Relaxed crystal structures

Pd18Si9F (P3), no spin, relaxed in r2SCAN:
{"group": "P3", "cell": {"a": 6.536, "c": 10.684}, "sites": [["Pd", "3d", 0.9249, 0.3413, 0], ["Pd", "3d", 0.4043, 0.0174, 0.3433], ["Pd", "3d", 0.4091, 0.0314, 0.67], ["Pd", "3d", 0.7393, -0.0065, 0.1829], ["Pd", "3d", 0.7309, -0.0129, 0.5074], ["Pd", "3d", 0.7214, -0.0268, 0.8327], ["Si", "1a", 0, 0, 0.006], ["Si", "1a", 0, 0, 0.3443], ["Si", "1a", 0, 0, 0.6727], ["Si", "1b", "1/3", "2/3", 0.222], ["Si", "1b", "1/3", "2/3", 0.5116], ["Si", "1b", "1/3", "2/3", 0.7854], ["Si", "1c", "2/3", "1/3", 0.1763], ["Si", "1c", "2/3", "1/3", 0.5033], ["Si", "1c", "2/3", "1/3", 0.8325], ["F", "1b", "1/3", "2/3", 0.0625]]}

Pd2Ge (P-62m), no spin, relaxed in r2SCAN:
{"group": "P-62m", "cell": {"a": 6.673, "c": 3.511}, "sites": [["Pd", "3f", 0.393, 0, 0], ["Pd", "3g", 0.7327, 0, 0.5], ["Ge", "1a", 0, 0, 0], ["Ge", "2d", "1/3", "2/3", 0.5]]}
